Tetragonal Ag2WTe4 from first principles

Ag2WTe4 was modelled from Ag2WSe4 (I-42m; itself a constructed crystal) by replacing Se by Te.

How was it computed?
We optimised the atoms and lattice with plane-wave r2SCAN+rVV10 in our DFT code, keeping the symmetry. We then ran the hybrid HSE06 (our DFT code) on the result. For comparison we relaxed it with rVV10 (our DFT code).

Computing times, on virtual CPUs of a shared AMD EPYC server
Method | k-points | One run
r2SCAN+rVV10 (our DFT code) | 6×6×6 | 72 s on 1 CPU
r2SCAN+rVV10 (VASP) | 6×6×6 | not given
rVV10 (our DFT code) | 6×6×6 | 48 s on 1 CPU
SCAN (VASP) | 6×6×6 | not given
DD-r2SCANH (our DFT code) | 4×4×4 | 86 s on 2 CPUs
HSE06 (our DFT code) | 3×3×3 | 69 s on 1 CPU
One run is the wall time to compute the 7-atom cell from scratch, at fixed geometry with those k-points, plus any analysis of its bands, orbitals and charges, which differs between methods. One run of DD-r2SCANH (our DFT code) leaves out the run for its permittivity. Semilocal runs correct the energies, forces and stresses of HSE06 (our DFT code) for a coarse k-mesh, and a single run's time leaves them out.

Spin-orbit coupling is left out of the properties listed below, though the crystal holds Te and W. The HSE06 k-mesh is coarse, which can put its gap about 0.05 eV off.

Where are the atoms?
The crystal is tetragonal (I-42m). Its primitive cell in JSON:
{"lattice_angstrom": [[-3.0638, 3.0638, 5.8107], [3.0638, -3.0638, 5.8107], [3.0638, 3.0638, -5.8107]], "species": ["Te", "Te", "Te", "Te", "Ag", "Ag", "W"], "fractional": [[0.9131, 0.3722, 0.0], [0.6278, 0.6278, 0.5409], [0.3722, 0.9131, 0.0], [0.0869, 0.0869, 0.4591], [0.0, 0.5, 0.5], [0.5, 0.0, 0.5], [0.0, 0.0, 0.0]]}

What does the calculation predict?
Property | r2SCAN+rVV10 | HSE06 | rVV10
Band gap (eV) | 0.63 | 0.98 | 0.50
Formation energy (eV/atom) | 0.029 | n/a | 0.076
Volume per atom (Å³) | 31.17 | n/a | 32.05
Bulk modulus (GPa) | n/a | n/a | 24

In r2SCAN+rVV10 the gap is indirect; the valence edge is mainly Te p; the conduction edge is mainly W d. LDA in the program VASP disagrees on the volume per atom, giving 28.73 Å³. BEEF-vdW in the program VASP disagrees on the volume per atom, giving 34.37 Å³.

What is known of its stability?
At 0 K, r2SCAN+rVV10 finds no imaginary vibration at the zone centre. In r2SCAN+rVV10 it is unstable against its elements.